Relaxed point defects in CaSiP2 (P41212)

Each is one defect in a periodic cell, named by the atoms that it adds and removes. Nearby atoms may have rearranged, and its site needn't be the most stable one. Unless it was free, the lattice is the bulk crystal's, which may come from another functional.

B in place of one Si atom (BCa32P64Si31, charge -1), loosely relaxed in r2SCAN:
128
Lattice="7.1848 7.1848 0 -7.1848 7.1848 0 0 0 26.2402" pbc="T T T"
P -0.841 6.332 0.018
P 6.335 6.344 0.011
P 2.61 6.347 0.2
P -4.56 6.355 0.195
Si -0.91 4.402 1.155
Si -0.913 11.603 1.159
Si 2.683 4.413 1.299
Si 2.684 11.605 1.296
Ca -2.678 8.293 1.646
Ca 4.501 8.295 1.642
Ca 0.871 1.081 1.747
Ca 0.874 8.281 1.771
P -2.66 4.063 2.562
P 0.84 4.087 2.557
P -2.66 11.253 2.566
P 0.841 11.295 2.559
P -4.444 7.695 3.988
P -0.947 7.658 3.977
P 2.741 7.694 3.99
P 6.237 7.659 3.974
Ca -4.479 4.686 4.744
Ca 2.704 4.685 4.744
Ca -0.926 4.698 4.868
Ca -0.926 11.886 4.87
Si -6.294 8.008 5.234
Si 0.891 8.008 5.238
Si -2.689 8.001 5.384
Si 4.497 8.001 5.384
P 0.956 2.759 6.344
P 0.956 9.944 6.345
P -2.755 9.927 6.539
P 4.43 9.927 6.539
P -6.212 6.228 6.57
P 0.973 6.227 6.571
P -2.794 6.242 6.784
P 4.391 6.243 6.783
Si -0.829 2.671 7.712
Si -0.829 9.857 7.713
Si -0.839 6.298 7.864
Si -0.839 13.483 7.864
Ca -4.722 8.11 8.273
Ca 2.464 8.11 8.273
Ca 2.485 4.477 8.378
Ca 2.483 11.663 8.378
P -0.499 0.941 9.132
P -0.534 4.44 9.091
P -0.499 8.126 9.132
P -0.534 11.625 9.092
P -4.127 6.339 10.596
P 3.061 6.339 10.596
P -4.089 9.838 10.557
P 3.096 9.839 10.557
Ca -1.106 6.303 11.332
Ca 6.081 6.304 11.335
Ca -1.124 2.669 11.432
Ca -1.125 9.854 11.435
Si -4.43 4.481 11.829
Si 2.754 4.481 11.828
Si -4.423 8.107 11.979
Si 2.765 8.107 11.978
P 0.799 4.539 12.906
P 0.8 11.719 12.908
P 0.837 0.854 13.148
P -2.616 4.552 13.117
P 0.839 8.037 13.147
P -2.619 11.737 13.118
P -2.637 8.02 13.342
P 4.552 8.019 13.34
Si 0.905 2.78 14.308
Si 0.909 9.961 14.312
Si -2.695 2.77 14.453
Si -2.704 9.955 14.453
Ca -4.515 6.074 14.834
Ca 2.676 6.087 14.833
Ca -0.89 6.094 14.965
Ca -0.886 13.27 14.97
P -0.847 3.087 15.7
P 2.645 3.126 15.712
P -0.854 10.264 15.698
P 2.657 10.3 15.714
P -6.244 6.696 17.108
P -2.761 6.704 17.141
P 0.944 6.747 17.115
P 4.459 6.72 17.153
Ca -2.747 9.655 17.934
Ca 4.515 9.641 17.955
Ca 0.922 9.699 18.043
Ca 0.929 2.439 18.087
Si -0.899 6.372 18.371
Si 6.309 6.4 18.418
Si 2.69 6.392 18.524
Si -4.518 6.396 18.555
P -0.957 4.428 19.451
P -0.961 11.608 19.464
P 2.761 4.457 19.644
P 2.757 11.604 19.636
P -0.986 8.144 19.709
P -0.825 0.943 19.817
P 2.796 8.129 19.945
P -4.545 8.112 19.991
Si 0.835 4.457 20.816
Si 0.835 11.743 20.827
B 0.854 0.883 20.919
Si 0.826 8.067 21
Ca -2.556 6.262 21.356
Ca 4.808 6.265 21.397
Ca -2.387 2.7 21.501
Ca -2.582 9.885 21.472
P 0.638 2.589 22.058
P 0.609 13.573 22.108
P 0.454 6.207 22.236
P 0.485 9.948 22.203
P -3.089 4.532 23.665
P 4.096 4.539 23.67
P -3.023 8.032 23.715
P 4.095 8.032 23.709
Ca -6.047 8.08 24.305
Ca 1.118 4.459 24.426
Ca 1.08 8.063 24.388
Ca 1.106 11.756 24.42
Si -2.751 9.895 24.933
Si 4.414 9.89 24.929
Si -2.762 6.261 25.084
Si 4.405 6.27 25.086
P -0.807 2.646 25.996
P -0.798 9.846 26.01
P 2.609 2.634 26.209
P 2.589 9.832 26.202

B in place of one Si atom (BCa32P64Si31, charge +1), loosely relaxed in r2SCAN:
128
Lattice="7.1848 7.1848 0 -7.1848 7.1848 0 0 0 26.2402" pbc="T T T"
P -0.812 6.341 0.015
P -4.541 6.362 0.202
P 2.645 6.359 0.188
Si -0.884 4.416 1.168
Si -0.871 11.61 1.151
Si 2.711 4.426 1.297
Si 2.72 11.608 1.31
Ca -2.656 8.31 1.679
Ca 4.529 8.295 1.681
Ca 0.904 1.109 1.807
Ca 0.9 8.29 1.819
P -2.626 11.28 2.546
P -2.63 4.067 2.565
P 0.872 4.106 2.555
P 0.87 11.299 2.554
P -4.429 7.7 3.992
P -0.936 7.661 3.981
P 2.754 7.696 3.993
P 6.252 7.659 3.976
Ca -4.46 4.689 4.763
Ca 2.725 4.687 4.76
Ca -0.91 4.703 4.888
Ca -0.91 11.887 4.884
Si -6.282 8.013 5.239
Si 0.902 8.013 5.241
Si -2.678 8.006 5.39
Si 4.509 8.006 5.386
P 0.964 2.763 6.343
P 0.965 9.95 6.343
P -2.749 2.748 6.535
P -2.75 9.934 6.536
P -6.202 6.231 6.57
P 0.983 6.232 6.572
P -2.787 6.247 6.785
P 4.398 6.247 6.781
Si -0.825 2.675 7.708
Si -0.824 9.861 7.708
Si -0.831 6.305 7.861
Si -0.832 13.489 7.859
Ca -4.715 8.116 8.267
Ca 2.471 8.116 8.266
Ca 2.487 4.481 8.372
Ca 2.486 11.667 8.374
P -0.494 0.946 9.128
P -0.53 4.443 9.087
P -0.493 8.134 9.128
P -0.531 11.629 9.087
P -4.129 6.35 10.6
P 3.047 6.341 10.599
P -4.101 9.843 10.565
P 3.096 9.844 10.56
Ca -1.118 6.303 11.287
Ca 6.055 6.302 11.285
Ca -1.132 2.674 11.406
Ca -1.14 9.86 11.406
Si -4.437 4.489 11.818
Si 2.738 4.486 11.826
Si -4.434 8.114 11.979
Si 2.754 8.112 11.97
P 0.781 4.545 12.91
P 0.792 11.736 12.896
P -2.63 4.562 13.119
P 4.547 4.559 13.124
P 0.827 8.043 13.143
P 0.825 0.858 13.159
P 4.538 8.023 13.344
P -2.65 8.025 13.352
Si 0.888 2.788 14.304
Si 0.911 9.973 14.275
Si -2.712 2.774 14.439
Si -2.726 9.962 14.447
Ca -4.539 6.103 14.793
Ca 2.641 6.097 14.781
Ca -0.928 6.104 14.914
Ca -0.9 13.294 14.906
P -0.872 3.087 15.704
P 2.62 3.129 15.726
P -0.844 10.281 15.669
P 2.64 10.316 15.702
P 0.877 6.666 17.103
P 4.42 6.613 17.157
P -6.282 6.756 17.157
P -2.844 6.852 17.197
Ca -2.641 9.848 17.802
Ca 0.904 9.608 17.947
Ca 4.457 9.566 17.876
Ca 0.819 2.471 18.045
Si -0.969 6.384 18.379
Si 6.262 6.396 18.439
Si -4.575 6.302 18.541
Si 2.62 6.28 18.484
P -1.023 4.435 19.46
P 2.784 11.486 19.534
P -0.986 11.662 19.562
P 2.704 4.322 19.661
P -1.06 8.175 19.7
P 2.706 8.089 19.84
P 6.202 8.116 19.842
P -4.727 7.734 20.395
Si 0.908 11.672 20.72
Si 0.765 4.463 20.823
B 0.595 1.05 20.945
Si 0.777 8.099 20.969
Ca 4.399 6.264 21.337
Ca -2.539 2.706 21.497
Ca -2.365 6.241 21.486
Ca -2.526 9.9 21.542
P -5.885 6.517 21.834
P 0.453 2.662 22.119
P 0.559 6.245 22.23
P 0.548 9.987 22.203
P -3.073 4.533 23.685
P 4.157 4.551 23.663
P -3.004 8.046 23.726
P 4.189 8.029 23.696
Ca -6.053 8.121 24.388
Ca 1.134 8.067 24.437
Ca 1.127 4.497 24.49
Ca 1.194 11.703 24.54
Si -2.706 9.906 24.94
Si 4.465 9.887 24.938
Si -2.74 6.272 25.103
Si 4.441 6.275 25.086
P -0.768 2.655 26.012
P -0.755 9.847 26.006
P 2.643 2.65 26.196
P 2.641 9.822 26.215
P -0.79 13.523 26.197

B in place of one Si atom (BCa32P64Si31, atomic moments summing to 0.4 μB), loosely relaxed in r2SCAN:
128
Lattice="7.1848 7.1848 0 -7.1848 7.1848 0 0 0 26.2402" pbc="T T T"
P -0.844 6.326 0.008
P -0.843 13.52 0.011
P -4.571 6.346 0.188
P 2.613 6.34 0.2
Si -0.914 4.398 1.151
Si -0.918 11.591 1.165
Si 2.681 4.406 1.304
Si 2.678 11.603 1.304
Ca -2.687 8.28 1.666
Ca 4.495 8.296 1.66
Ca 0.869 1.084 1.773
Ca 0.869 8.273 1.8
P -2.662 4.062 2.557
P 0.834 4.084 2.553
P -2.664 11.244 2.566
P 0.835 11.285 2.561
P -4.452 7.692 3.994
P -0.956 7.657 3.984
P 2.734 7.694 3.996
P 6.229 7.659 3.977
Ca -4.484 4.685 4.758
Ca 2.698 4.686 4.758
Ca -0.932 4.699 4.879
Ca -0.933 11.888 4.883
Si -6.303 8.009 5.241
Si 0.883 8.009 5.245
Si -2.698 8.001 5.392
Si 4.49 8.002 5.391
P 0.947 2.76 6.346
P 0.947 9.946 6.348
P -2.764 9.929 6.543
P 4.422 9.929 6.543
P -6.22 6.229 6.575
P 0.965 6.228 6.576
P -2.803 6.243 6.791
P 4.383 6.245 6.79
Si -0.837 2.673 7.716
Si -0.838 9.858 7.717
Si -0.846 6.3 7.869
Si -0.846 13.486 7.869
Ca -4.728 8.112 8.278
Ca 2.456 8.112 8.278
Ca 2.474 4.481 8.385
Ca 2.471 11.666 8.386
P -0.504 0.944 9.136
P -0.54 4.441 9.096
P -0.505 8.129 9.135
P -0.543 11.626 9.096
P -4.123 6.342 10.61
P 3.059 6.342 10.609
P -4.089 9.841 10.568
P 3.102 9.84 10.565
Ca -1.106 6.303 11.319
Ca 6.075 6.304 11.321
Ca -1.117 2.671 11.432
Ca -1.125 9.856 11.431
Si -4.423 4.481 11.835
Si 2.759 4.483 11.838
Si -4.417 8.111 11.989
Si 2.77 8.112 11.986
P 0.808 4.541 12.924
P 0.807 11.726 12.913
P -2.607 4.553 13.126
P -2.614 11.739 13.13
P 0.847 0.858 13.169
P 0.846 8.039 13.158
P -2.629 8.023 13.353
P 4.558 8.023 13.352
Si 0.917 2.784 14.325
Si 0.913 9.966 14.308
Si -2.681 2.773 14.462
Si -2.697 9.958 14.461
Ca -4.5 6.083 14.819
Ca 2.698 6.091 14.825
Ca -0.867 6.096 14.936
Ca -0.866 13.287 14.946
P -0.834 3.084 15.723
P 2.658 3.128 15.735
P -0.844 10.276 15.701
P 2.661 10.308 15.715
P -6.227 6.723 17.139
P -2.722 6.656 17.143
P 0.965 6.719 17.112
P 4.512 6.798 17.182
Ca -2.709 9.608 17.905
Ca 4.478 9.71 17.918
Ca 0.922 9.668 18.001
Ca 0.958 2.42 18.106
Si -0.864 6.328 18.374
Si 6.34 6.36 18.435
Si 2.719 6.405 18.508
Si -4.479 6.391 18.552
P -0.976 11.565 19.449
P -0.921 4.382 19.49
P 2.787 4.46 19.62
P -4.413 4.437 19.656
P -0.94 8.114 19.705
P 2.827 8.161 19.915
P -0.746 0.792 20.009
P -4.436 8.122 19.971
Si 0.891 4.476 20.824
Si 0.826 11.736 20.774
B -6.15 8.15 20.92
Si 0.87 8.097 20.998
Ca 4.575 6.229 21.394
Ca -2.457 6.253 21.378
Ca -2.328 2.679 21.546
Ca -2.525 9.871 21.485
P 0.455 13.671 21.959
P 0.752 2.612 22.069
P 0.541 6.231 22.237
P 0.505 9.979 22.204
P -3.127 4.534 23.653
P 4.131 4.527 23.678
P -3.053 8.014 23.706
P 4.096 8.026 23.714
Ca -6.085 8.084 24.348
Ca 1.083 8.06 24.419
Ca 1.151 4.474 24.457
Ca 1.069 11.72 24.495
Si -2.761 9.873 24.935
Si 4.395 9.892 24.928
Si -2.768 6.252 25.084
Si 4.411 6.264 25.094
P -0.817 2.65 25.976
P -0.807 9.827 26.015
P 2.603 2.624 26.211
P 2.582 9.826 26.211

One interstitial H atom (Ca32HP64Si32, charge +1), loosely relaxed in r2SCAN:
129
Lattice="7.1848 7.1848 0 -7.1848 7.1848 0 0 0 26.2402" pbc="T T T"
P -0.795 6.337 0.033
P -4.529 9.815 0.004
P -0.798 13.509 0.021
P -4.504 6.339 0.226
P 2.685 6.35 0.231
Si -0.864 4.402 1.178
Si -0.867 11.584 1.18
Si 2.742 4.41 1.34
Si 2.738 11.587 1.332
Ca -2.636 8.288 1.707
Ca 4.551 8.281 1.7
Ca 0.915 8.285 1.839
Ca 0.918 1.101 1.853
P -2.606 4.047 2.577
P 0.885 4.098 2.574
P -2.605 11.24 2.587
P 0.885 11.281 2.572
P -0.918 7.648 3.995
P 6.266 7.647 3.995
P -4.415 7.684 4.005
P 2.769 7.686 4.002
Ca -4.444 4.677 4.779
Ca 2.74 4.68 4.782
Ca -0.894 4.691 4.91
Ca -0.893 11.876 4.913
Si -6.266 8.002 5.256
Si 0.919 8.002 5.254
Si -2.662 7.997 5.401
Si 4.521 7.996 5.4
P 0.977 2.755 6.353
P 0.977 9.939 6.354
P -2.736 2.739 6.542
P -2.736 9.925 6.544
P -6.188 6.222 6.585
P 0.997 6.222 6.584
P -2.773 6.237 6.792
P 4.411 6.238 6.793
Si -0.814 2.668 7.718
Si -0.814 9.853 7.719
Si -0.82 6.293 7.871
Si -0.82 13.479 7.872
Ca -4.704 8.108 8.276
Ca 2.48 8.108 8.276
Ca 2.497 4.473 8.385
Ca 2.497 11.658 8.384
P -0.485 0.939 9.136
P -0.52 4.434 9.098
P -0.486 8.123 9.135
P -0.52 11.619 9.098
P -4.143 6.34 10.597
P 3.046 6.339 10.597
P -4.102 9.834 10.561
P 3.083 9.835 10.559
Ca -1.137 6.296 11.289
Ca 6.051 6.296 11.293
Ca -1.144 2.666 11.41
Ca -1.144 9.85 11.409
Si -4.453 4.48 11.818
Si 2.735 4.479 11.818
Si -4.443 8.106 11.975
Si 2.743 8.106 11.972
P 0.778 4.535 12.896
P 0.777 11.722 12.897
P 0.817 0.852 13.15
P -2.645 4.552 13.112
P 4.544 4.55 13.112
P 0.816 8.037 13.142
P -2.66 8.018 13.345
P 4.527 8.019 13.343
Si 0.882 2.78 14.294
Si 0.88 9.963 14.289
Si -2.724 2.771 14.438
Si -2.723 9.956 14.441
Ca -4.545 6.087 14.786
Ca 2.644 6.083 14.772
Ca -0.913 6.095 14.885
Ca -0.903 13.279 14.898
P -0.875 3.096 15.688
P 2.624 3.125 15.705
P -0.872 10.28 15.688
P 2.621 10.311 15.7
P -2.767 6.699 17.121
P 0.887 6.681 17.087
P 4.429 6.683 17.113
P -6.297 6.773 17.128
Ca 4.454 9.689 17.845
Ca -2.735 9.691 17.86
Ca 0.876 2.508 17.993
Ca 0.885 9.671 17.972
Si -0.931 6.344 18.377
Si 2.649 6.318 18.442
Si 6.249 6.414 18.41
Si -4.532 6.431 18.492
P -1.025 4.412 19.509
P -0.995 11.628 19.477
P 2.737 4.423 19.639
P -4.491 4.496 19.607
P -1.008 8.145 19.694
P 2.722 8.058 19.828
P 6.124 8.202 19.768
P -4.413 8.15 19.941
Si 0.817 4.583 20.773
Si 0.805 11.719 20.814
Si 0.8 0.825 20.962
Si 0.813 8.047 20.961
Ca -2.474 6.252 21.397
Ca 4.682 6.27 21.397
Ca -2.368 9.896 21.525
Ca 4.013 9.899 21.498
P 0.759 2.761 22.203
P 0.752 9.924 22.193
P 0.493 6.241 22.261
P 0.462 13.413 22.274
H -0.65 2.823 22.458
P -3.006 4.532 23.688
P 4.117 4.521 23.673
P -3.029 8.031 23.711
P 4.191 8.028 23.719
Ca -6.02 8.008 24.523
Ca 1.148 8.064 24.466
Ca 1.186 4.554 24.619
Ca 1.167 11.689 24.565
Si -2.722 9.883 24.949
Si 4.476 9.882 24.952
Si -2.718 6.271 25.103
Si 4.46 6.253 25.095
P -0.743 2.648 26.003
P -0.761 9.83 26.013
P 2.659 9.811 26.233

One interstitial H atom (Ca32HP64Si32, charge -1), loosely relaxed in r2SCAN:
129
Lattice="7.1848 7.1848 0 -7.1848 7.1848 0 0 0 26.2402" pbc="T T T"
P -0.824 6.339 0.022
P -0.742 13.591 0.017
P -4.527 6.353 0.223
P 2.619 6.371 0.247
Si -1.009 11.615 1.059
Si -0.906 4.417 1.181
Si 2.708 4.421 1.327
Si 2.684 11.603 1.332
Ca -2.658 8.303 1.645
Ca 4.527 8.279 1.628
Ca 0.888 1.106 1.781
Ca 0.889 8.326 1.783
P 0.812 11.295 2.535
P -2.651 4.069 2.582
P 0.843 4.084 2.58
P -2.644 11.258 2.6
P 6.239 7.649 3.983
P -4.438 7.688 3.997
P -0.943 7.65 3.982
P 2.747 7.686 3.997
Ca -4.503 4.669 4.7
Ca 2.708 4.68 4.738
Ca -0.925 4.687 4.866
Ca -0.913 11.872 4.862
Si -6.291 7.998 5.238
Si 0.895 7.997 5.24
Si -2.684 7.99 5.389
Si 4.501 7.99 5.39
P 0.958 2.747 6.351
P 0.959 9.932 6.351
P 4.428 9.916 6.547
P -6.205 6.218 6.574
P 0.975 6.218 6.577
P -2.755 9.915 6.551
P -2.795 6.231 6.786
P 4.392 6.232 6.792
Si -0.83 2.659 7.712
Si -0.828 9.845 7.713
Si -0.84 6.288 7.862
Si -0.835 13.472 7.861
Ca -4.715 8.102 8.259
Ca 2.467 8.102 8.26
Ca 2.488 4.466 8.358
Ca 2.495 11.651 8.35
P -0.492 0.93 9.134
P -0.533 4.428 9.09
P -0.495 8.115 9.135
P -0.526 11.614 9.091
P -4.128 6.335 10.591
P 3.058 6.335 10.591
P -4.09 9.834 10.551
P 3.094 9.834 10.55
Ca -1.114 6.292 11.297
Ca 6.072 6.293 11.297
Ca -1.13 2.662 11.405
Ca -1.129 9.848 11.406
Si -4.434 4.477 11.815
Si 2.751 4.477 11.816
Si -4.426 8.104 11.967
Si 2.759 8.104 11.967
P 0.794 4.535 12.892
P 0.794 11.719 12.893
P 0.833 0.849 13.139
P -2.622 4.547 13.106
P 0.833 8.034 13.14
P -2.621 11.733 13.106
P -2.639 8.016 13.333
P 4.545 8.017 13.333
Si 0.901 2.777 14.291
Si 0.902 9.962 14.291
Si -2.705 2.767 14.439
Si -2.704 9.953 14.437
Ca -4.52 6.079 14.797
Ca 2.665 6.08 14.796
Ca -0.892 6.091 14.926
Ca -0.891 13.277 14.927
P -0.855 3.085 15.684
P 2.643 3.121 15.697
P -0.855 10.271 15.683
P 2.644 10.306 15.699
P -6.252 6.72 17.097
P -2.754 6.68 17.113
P 0.931 6.719 17.095
P 4.431 6.686 17.112
Ca -2.721 9.692 17.897
Ca 4.464 9.698 17.911
Ca 0.91 2.492 18.019
Ca 0.91 9.673 18.018
Si -0.904 6.36 18.365
Si 6.281 6.366 18.365
Si -4.511 6.372 18.509
Si 2.673 6.372 18.505
P -0.971 4.427 19.468
P -0.968 11.613 19.459
P -4.442 4.442 19.647
P 2.739 4.442 19.64
P -0.988 8.141 19.692
P 6.2 8.149 19.694
P -4.402 8.13 19.903
P 2.78 8.13 19.9
Si 0.821 4.516 20.829
Si 0.822 11.701 20.826
Si 0.828 0.888 20.987
Si 0.826 8.07 20.984
Ca -2.484 6.253 21.418
Ca 4.71 6.269 21.412
Ca -2.485 9.88 21.524
Ca -2.504 2.669 21.578
P 0.53 2.751 22.208
P 0.486 6.243 22.248
P 0.533 9.934 22.204
P 0.492 13.425 22.245
P 4.07 4.529 23.611
P -3.091 4.529 23.677
P -3.069 8.027 23.722
P 4.178 7.984 23.76
Ca -6.075 8.072 24.441
Ca 1.198 8.068 24.419
Ca 1.132 4.526 24.558
Ca 1.134 11.71 24.56
Si -2.746 9.933 24.94
Si 4.441 9.862 24.919
Si -2.75 6.266 25.086
Si 4.464 6.059 25.237
P -0.798 2.669 26.024
P -0.773 9.809 25.976
P 2.625 2.64 26.228
P 2.636 9.831 26.23
H -2.558 11.793 26.169

One interstitial H atom (Ca32HP64Si32, atomic moments summing to 0.3 μB), loosely relaxed in r2SCAN:
129
Lattice="7.1848 7.1848 0 -7.1848 7.1848 0 0 0 26.2402" pbc="T T T"
P -0.8 6.343 0.03
P -0.804 13.515 0.019
P -4.515 6.346 0.218
P 2.674 6.357 0.223
Si -0.868 4.407 1.166
Si -0.872 11.586 1.165
Si 2.735 4.413 1.32
Si 2.733 11.588 1.31
Ca -2.639 8.289 1.679
Ca 4.548 8.282 1.673
Ca 0.914 1.089 1.814
Ca 0.911 8.278 1.796
P -2.613 4.052 2.566
P 0.882 4.095 2.564
P -2.613 11.246 2.575
P 0.882 11.279 2.559
P -4.417 7.687 3.999
P -0.92 7.652 3.987
P 2.766 7.689 3.996
P 6.264 7.651 3.989
Ca -4.448 4.678 4.76
Ca 2.738 4.681 4.762
Ca -0.896 4.694 4.886
Ca -0.895 11.878 4.888
Si -6.268 8.004 5.249
Si 0.917 8.004 5.247
Si -2.664 7.998 5.394
Si 4.518 7.998 5.393
P 0.975 2.756 6.351
P 0.975 9.941 6.351
P -2.736 2.741 6.54
P -2.736 9.925 6.542
P -6.19 6.222 6.579
P 0.995 6.223 6.579
P -2.773 6.238 6.787
P 4.411 6.239 6.788
Si -0.814 2.67 7.718
Si -0.814 9.856 7.718
Si -0.821 6.294 7.869
Si -0.821 13.479 7.87
Ca -4.705 8.108 8.273
Ca 2.479 8.108 8.274
Ca 2.497 4.474 8.381
Ca 2.498 11.659 8.38
P -0.487 0.939 9.136
P -0.52 4.436 9.099
P -0.487 8.124 9.136
P -0.52 11.621 9.1
P -4.139 6.339 10.598
P 3.048 6.338 10.597
P -4.101 9.835 10.563
P 3.084 9.837 10.561
Ca -1.131 6.298 11.308
Ca 6.056 6.298 11.312
Ca -1.143 2.667 11.424
Ca -1.143 9.851 11.423
Si -4.451 4.482 11.824
Si 2.736 4.48 11.824
Si -4.441 8.104 11.98
Si 2.745 8.104 11.976
P 0.78 4.535 12.903
P 0.779 11.723 12.904
P -2.644 4.552 13.12
P 4.544 4.551 13.12
P 0.817 8.034 13.143
P 0.818 0.85 13.152
P 4.528 8.016 13.347
P -2.659 8.016 13.35
Si 0.883 2.778 14.303
Si 0.882 9.96 14.296
Si -2.722 2.769 14.447
Si -2.724 9.954 14.45
Ca -4.544 6.085 14.821
Ca 2.645 6.082 14.802
Ca -0.916 6.088 14.922
Ca -0.905 13.273 14.937
P -0.874 3.088 15.696
P 2.624 3.122 15.712
P -0.871 10.273 15.692
P 2.622 10.306 15.705
P -2.764 6.699 17.138
P 0.888 6.67 17.1
P 4.43 6.675 17.132
P -6.296 6.768 17.142
Ca -2.737 9.698 17.898
Ca 4.451 9.689 17.891
Ca 0.881 2.504 18.038
Ca 0.885 9.668 18.002
Si -0.926 6.34 18.401
Si 6.255 6.417 18.437
Si 2.647 6.315 18.466
Si -4.533 6.425 18.511
P -1.022 4.404 19.519
P -0.993 11.619 19.481
P 2.69 11.663 19.601
P 2.736 4.423 19.66
P -1.001 8.156 19.697
P 2.715 8.066 19.831
P 6.137 8.212 19.783
P -4.416 8.148 19.95
Si 0.814 4.596 20.794
Si 0.805 11.715 20.822
Si 0.805 0.812 20.996
Si 0.811 8.046 20.983
Ca -2.463 6.257 21.395
Ca 4.698 6.272 21.397
Ca -2.36 9.897 21.54
Ca 3.996 9.901 21.516
P 0.79 2.762 22.181
P 0.746 9.928 22.179
P 0.494 6.247 22.256
P 0.475 13.399 22.266
H -0.63 2.799 22.398
P -3.002 4.54 23.691
P 4.11 4.528 23.677
P -3.029 8.032 23.711
P 4.206 8.03 23.718
Ca 1.155 8.073 24.404
Ca -6.02 8.017 24.465
Ca 1.175 11.686 24.528
Ca 1.187 4.552 24.581
Si -2.73 9.887 24.936
Si 4.477 9.887 24.938
Si -2.725 6.276 25.099
Si 4.454 6.258 25.09
P -0.745 2.65 25.999
P -0.767 9.831 26.004
P -4.534 9.81 26.236
P 2.659 9.805 26.221

Se in place of one P atom (Ca32P63SeSi32, charge -1), relaxed in r2SCAN:
128
Lattice="7.1848 7.1848 0 -7.1848 7.1848 0 0 0 26.2402" pbc="T T T"
P -0.846 6.322 0.037
P -0.853 13.497 0.026
P -4.553 6.322 0.222
P 2.624 6.332 0.215
Si -0.915 4.394 1.181
Si -0.915 11.57 1.168
Si 2.69 4.397 1.315
Si 2.694 11.574 1.319
Ca -2.678 8.277 1.659
Ca 4.506 8.272 1.661
Ca 0.877 1.078 1.795
Ca 0.874 8.255 1.766
P -2.657 4.044 2.589
P 0.844 4.084 2.574
P -2.657 11.234 2.581
P 0.84 11.265 2.565
P -4.443 7.688 3.996
P -0.945 7.653 3.977
P 2.74 7.688 3.992
P 6.238 7.653 3.981
Ca -4.481 4.682 4.757
Ca 2.707 4.682 4.757
Ca -0.925 4.698 4.883
Ca -0.924 11.881 4.88
Si -6.294 8.007 5.241
Si 0.891 8.007 5.239
Si -2.686 7.996 5.387
Si 4.495 7.997 5.387
P 0.955 2.759 6.343
P 0.955 9.943 6.342
P -2.755 9.926 6.535
P 4.43 9.926 6.536
P -6.213 6.228 6.573
P 0.973 6.229 6.572
P -2.795 6.241 6.787
P 4.39 6.241 6.785
Si -0.831 2.672 7.712
Si -0.831 9.857 7.712
Si -0.839 6.3 7.865
Si -0.84 13.485 7.865
Ca -4.72 8.115 8.274
Ca 2.464 8.115 8.273
Ca 2.482 4.484 8.381
Ca 2.48 11.67 8.382
P -0.496 0.943 9.13
P -0.532 4.441 9.088
P -0.496 8.129 9.129
P -0.534 11.626 9.089
P -4.086 9.849 10.542
P 3.101 9.853 10.539
P -4.122 6.353 10.586
P 3.065 6.351 10.583
Ca -1.104 6.314 11.329
Ca 6.082 6.314 11.33
Ca -1.123 2.679 11.424
Ca -1.124 9.863 11.425
Si -4.429 4.493 11.815
Si 2.757 4.492 11.814
Si -4.421 8.121 11.967
Si 2.764 8.123 11.959
P 0.799 4.551 12.884
P 0.8 11.739 12.886
P 0.839 0.869 13.135
P -2.617 4.566 13.102
P 0.836 8.054 13.12
P -2.615 11.749 13.101
P -2.634 8.036 13.329
P 4.552 8.037 13.32
Si 0.91 2.798 14.292
Si 0.909 9.979 14.282
Si -2.694 2.785 14.437
Si -2.703 9.972 14.44
Ca -4.509 6.107 14.821
Ca 2.68 6.104 14.805
Ca -0.887 6.101 14.953
Ca -0.891 13.305 14.961
P -0.842 3.102 15.682
P 2.645 3.147 15.699
P -0.845 10.288 15.672
P 2.65 10.322 15.688
P -6.235 6.75 17.107
P 0.95 6.731 17.058
P 4.443 6.744 17.1
P -2.751 6.756 17.099
Ca -2.708 9.697 17.884
Ca 4.486 9.68 17.881
Ca 0.928 9.67 18.013
Ca 0.936 2.546 18.103
Si 6.282 6.384 18.339
Si -0.861 6.375 18.37
Si -4.488 6.396 18.497
Si 2.627 6.384 18.555
P -0.948 11.62 19.432
P -0.971 4.431 19.456
P 2.84 4.429 19.642
P -4.412 4.457 19.637
P 6.224 8.137 19.714
P -0.978 8.171 19.683
P -4.403 8.121 19.946
P 2.811 8.173 19.906
Si 0.899 5.327 20.271
Si 0.838 11.668 20.808
Si -6.352 7.957 21.014
Si 0.843 8.015 20.952
Ca 4.699 6.245 21.345
Ca -2.445 6.257 21.366
Ca -2.483 2.703 21.481
Ca -2.449 9.893 21.489
P 0.552 9.927 22.176
Se 0.491 2.594 22.336
P 0.515 6.241 22.273
P 0.481 13.349 22.255
P -3.073 4.519 23.675
P 4.067 4.516 23.671
P -3.069 8.011 23.717
P 4.114 8.013 23.712
Ca 1.11 8.068 24.351
Ca 1.12 4.5 24.512
Ca -6.111 7.969 24.463
Ca 1.129 11.647 24.493
Si -2.768 9.875 24.934
Si 4.431 9.871 24.937
Si -2.764 6.248 25.094
Si 4.407 6.245 25.084
P -0.806 2.635 26.032
P -0.809 9.815 26.011
P 2.605 2.614 26.228
P 2.615 9.797 26.225
